Relaxed crystal structures

LiCa2Ta3O10 (I-4m2), relaxed in HSE06:
{"group": "I-4m2", "cell": {"a": 3.896, "c": 27.685}, "sites": [["Li", "2c", 0, 0.5, 0.25], ["Ca", "4e", 0, 0, 0.4179], ["Ta", "2a", 0, 0, 0], ["Ta", "4e", 0, 0, 0.1532], ["O", "4f", 0, 0.5, 0.0003], ["O", "4e", 0, 0, 0.0704], ["O", "4e", 0, 0, 0.2173], ["O", "4f", 0, 0.5, 0.1386], ["O", "4f", 0, 0.5, 0.8628]]}

RbSr2Ta3O10 (P4/mmm), relaxed in HSE06:
{"group": "P4/mmm", "cell": {"a": 3.923, "c": 15.383}, "sites": [["Rb", "1a", 0, 0, 0], ["Sr", "2g", 0, 0, 0.3543], ["Ta", "1d", 0.5, 0.5, 0.5], ["Ta", "2h", 0.5, 0.5, 0.2162], ["O", "2e", 0, 0.5, 0.5], ["O", "2h", 0.5, 0.5, 0.1015], ["O", "2h", 0.5, 0.5, 0.3731], ["O", "4i", 0, 0.5, 0.2429]]}

RbMg2Ta3O10 (P4/mmm), relaxed in HSE06:
{"group": "P4/mmm", "cell": {"a": 3.888, "c": 15.001}, "sites": [["Rb", "1a", 0, 0, 0], ["Mg", "2g", 0, 0, 0.336], ["Ta", "1d", 0.5, 0.5, 0.5], ["Ta", "2h", 0.5, 0.5, 0.2258], ["O", "2e", 0, 0.5, 0.5], ["O", "2h", 0.5, 0.5, 0.1069], ["O", "2h", 0.5, 0.5, 0.3696], ["O", "4i", 0, 0.5, 0.2537]]}

LiMg2Ta3O10 (Amm2), relaxed in HSE06:
{"group": "Amm2", "cell": {"a": 10.099, "b": 3.833, "c": 10.084}, "sites": [["Li", "2a", 0, 0, 0.192], ["Ta", "2b", 0.5, 0, 0.8342], ["Ta", "4c", 0.1811, 0, 0.8879], ["Mg", "4c", 0.3093, 0, 0.164], ["O", "2a", 0, 0, 0.8126], ["O", "2b", 0.5, 0, 0.2797], ["O", "4c", 0.1381, 0, 0.0619], ["O", "4c", 0.3718, 0, 0.9746], ["O", "4c", 0.1905, 0, 0.3434], ["O", "4c", 0.3274, 0, 0.7275]]}

KSr2Ta3O10 (Amm2), relaxed in HSE06:
{"group": "Amm2", "cell": {"a": 3.923, "b": 3.929, "c": 30.515}, "sites": [["K", "2b", 0.5, 0, 0.7344], ["Sr", "2b", 0.5, 0, 0.5687], ["Sr", "2b", 0.5, 0, 0.4217], ["Ta", "2a", 0, 0, -0.0038], ["Ta", "2a", 0, 0, 0.1382], ["Ta", "2a", 0, 0, 0.8524], ["O", "2b", 0.5, 0, -0.0029], ["O", "2a", 0, 0, 0.4971], ["O", "2a", 0, 0, 0.0607], ["O", "2a", 0, 0, 0.9328], ["O", "2a", 0, 0, 0.1963], ["O", "2a", 0, 0, 0.7949], ["O", "2b", 0.5, 0, 0.1256], ["O", "2b", 0.5, 0, 0.8665], ["O", "2a", 0, 0, 0.6256], ["O", "2a", 0, 0, 0.3667]]}
